Relaxed structures from a DFT study of CH3N(C)CH3 adsorbed on Al/Ni-terminated NiAl(110)

They can include metastable forms and reference structures, such as a clean host or a free molecule. Learned potentials proposed many of the starting structures, and made any amorphous part.

A slab (Al32C3H6NNi32), relaxed in rev-vdW-DF2 with the first 32 atoms held:
74
Lattice="9.9787 0 0 -3.3262 9.408 0 0 0 22.5" pbc="T T F"
Ni 0 0 6
Al 2.495 0 6
Ni 4.989 0 6
Al 7.484 0 6
Al -0.832 2.352 6
Ni 1.663 2.352 6
Al 4.158 2.352 6
Ni 6.652 2.352 6
Ni -1.663 4.704 6
Al 0.832 4.704 6
Ni 3.326 4.704 6
Al 5.821 4.704 6
Al -2.495 7.056 6
Ni 0 7.056 6
Al 2.495 7.056 6
Ni 4.989 7.056 6
Al 0.832 1.176 8.037
Ni 3.326 1.176 8.037
Al 5.821 1.176 8.037
Ni 8.316 1.176 8.037
Ni 0 3.528 8.037
Al 2.495 3.528 8.037
Ni 4.989 3.528 8.037
Al 7.484 3.528 8.037
Al -0.832 5.88 8.037
Ni 1.663 5.88 8.037
Al 4.158 5.88 8.037
Ni 6.653 5.88 8.037
Ni -1.663 8.232 8.037
Al 0.832 8.232 8.037
Ni 3.326 8.232 8.037
Al 5.821 8.232 8.037
Ni 4.975 0.001 10.027
Ni 3.337 4.704 10.029
Ni 4.993 7.045 10.029
Ni -0.005 7.069 10.027
Al 2.494 7.057 10.046
Al 2.485 0.007 10.051
Ni 9.962 0.018 10.055
Ni 6.67 2.348 10.054
Ni 1.641 2.362 10.055
Al 4.156 2.352 10.06
Al 9.145 2.354 10.067
Ni -1.653 4.688 10.054
Al 0.838 4.717 10.059
Al 5.826 4.7 10.051
Al -2.496 7.058 10.06
Al 4.148 9.398 10.059
Ni 3.315 1.177 11.987
Ni 4.997 3.531 11.985
Ni 1.683 5.913 11.978
Ni 6.653 5.872 11.985
Ni -1.667 8.242 11.987
Ni 3.302 8.202 11.978
Ni 8.274 1.121 12.091
Al 0.845 1.167 12.141
Al 5.797 1.164 12.149
Ni 0.038 3.585 12.091
Al -0.828 5.907 12.149
Al 2.514 3.542 12.152
Al 7.468 3.539 12.153
Al 4.159 5.879 12.174
Al 0.826 8.236 12.173
Al 5.814 8.209 12.152
C 9.127 2.366 13.269
N 9.14 2.357 14.616
H 7.81 0.748 14.762
H 0.231 4.15 14.763
C 8.527 1.284 15.395
C -0.031 3.293 15.395
H 9.299 0.573 15.741
H 0.899 2.803 15.736
H 8.018 1.706 16.275
H -0.597 3.628 16.278

A slab (Al32C3H6NNi32), relaxed in rev-vdW-DF2 with the first 32 atoms held:
74
Lattice="9.9787 0 0 -3.3262 9.408 0 0 0 22.5" pbc="T T F"
Ni 0 0 6
Al 2.495 0 6
Ni 4.989 0 6
Al 7.484 0 6
Al -0.832 2.352 6
Ni 1.663 2.352 6
Al 4.158 2.352 6
Ni 6.652 2.352 6
Ni -1.663 4.704 6
Al 0.832 4.704 6
Ni 3.326 4.704 6
Al 5.821 4.704 6
Al -2.495 7.056 6
Ni 0 7.056 6
Al 2.495 7.056 6
Ni 4.989 7.056 6
Al 0.832 1.176 8.037
Ni 3.326 1.176 8.037
Al 5.821 1.176 8.037
Ni 8.316 1.176 8.037
Ni 0 3.528 8.037
Al 2.495 3.528 8.037
Ni 4.989 3.528 8.037
Al 7.484 3.528 8.037
Al -0.832 5.88 8.037
Ni 1.663 5.88 8.037
Al 4.158 5.88 8.037
Ni 6.653 5.88 8.037
Ni -1.663 8.232 8.037
Al 0.832 8.232 8.037
Ni 3.326 8.232 8.037
Al 5.821 8.232 8.037
Ni 9.965 0.001 10.027
Ni -1.652 4.704 10.028
Ni 0.004 7.045 10.028
Al -2.496 7.057 10.046
Ni 4.984 7.069 10.027
Ni 4.972 0.018 10.055
Al 7.474 0.007 10.051
Ni 1.681 2.349 10.054
Al 4.155 2.354 10.069
Ni 6.63 2.362 10.055
Al 9.145 2.352 10.06
Al 0.837 4.7 10.051
Ni 3.336 4.688 10.054
Al 5.827 4.717 10.059
Al 2.494 7.058 10.06
Al -0.842 9.398 10.059
Ni 8.303 1.177 11.987
Ni 0.009 3.531 11.985
Ni 1.663 5.87 11.985
Ni 6.672 5.913 11.978
Ni -1.687 8.203 11.978
Ni 3.322 8.244 11.987
Ni 3.281 1.115 12.093
Al 0.806 1.164 12.149
Al 5.832 1.168 12.141
Ni 5.031 3.591 12.093
Al 4.16 5.908 12.149
Al 2.482 3.537 12.155
Al 7.505 3.543 12.153
Al -0.83 5.879 12.174
Al 0.825 8.207 12.153
Al 5.815 8.236 12.172
C 4.136 2.367 13.264
N 4.152 2.356 14.612
H 2.805 0.762 14.767
H 5.201 4.16 14.767
C 3.553 1.272 15.386
C 4.972 3.284 15.386
H 4.326 0.54 15.684
H 5.921 2.803 15.683
H 3.083 1.679 16.295
H 4.432 3.59 16.295

A slab (Al32C3H6NNi32), relaxed in rev-vdW-DF2 with the first 32 atoms held:
74
Lattice="9.9787 0 0 -3.3262 9.408 0 0 0 22.5" pbc="T T F"
Ni 0 0 6
Al 2.495 0 6
Ni 4.989 0 6
Al 7.484 0 6
Al -0.832 2.352 6
Ni 1.663 2.352 6
Al 4.158 2.352 6
Ni 6.652 2.352 6
Ni -1.663 4.704 6
Al 0.832 4.704 6
Ni 3.326 4.704 6
Al 5.821 4.704 6
Al -2.495 7.056 6
Ni 0 7.056 6
Al 2.495 7.056 6
Ni 4.989 7.056 6
Al 0.832 1.176 8.037
Ni 3.326 1.176 8.037
Al 5.821 1.176 8.037
Ni 8.316 1.176 8.037
Ni 0 3.528 8.037
Al 2.495 3.528 8.037
Ni 4.989 3.528 8.037
Al 7.484 3.528 8.037
Al -0.832 5.88 8.037
Ni 1.663 5.88 8.037
Al 4.158 5.88 8.037
Ni 6.653 5.88 8.037
Ni -1.663 8.232 8.037
Al 0.832 8.232 8.037
Ni 3.326 8.232 8.037
Al 5.821 8.232 8.037
Ni 9.968 0.004 10.028
Ni 6.645 2.33 10.041
Ni 1.653 2.367 10.034
Al 4.149 2.35 10.04
Ni -1.653 4.706 10.031
Al -2.492 7.066 10.036
Ni 0.017 7.057 10.04
Ni 1.653 9.407 10.017
Al 2.478 0.013 10.051
Al 9.14 2.353 10.067
Al 0.846 4.72 10.079
Ni 3.352 4.728 10.059
Al 5.843 4.684 10.055
Ni 4.971 7.027 10.064
Al 2.497 7.056 10.055
Al 4.146 9.388 10.079
Ni 3.299 1.212 11.98
Ni 8.303 1.167 11.993
Ni -0.006 3.534 11.985
Ni 4.983 3.473 11.964
Ni 6.715 5.896 11.956
Ni 3.275 8.201 12.049
Ni -1.696 8.251 11.975
Al 2.482 3.56 12.132
Al -0.843 5.893 12.147
Ni 1.596 6.033 12.091
Al 5.819 8.242 12.131
Al 0.752 8.314 12.118
Al 0.813 1.193 12.166
Al 5.811 1.152 12.168
Al 7.481 3.522 12.157
Al 4.311 5.803 12.19
C 2.879 6.473 13.393
N 2.821 6.726 14.7
H 0.741 6.544 14.862
H 4.905 6.615 14.927
C 1.571 7.017 15.4
H 1.401 8.108 15.447
C 4.027 6.925 15.505
H 4.13 7.99 15.776
H 3.964 6.328 16.428
H 1.621 6.623 16.425
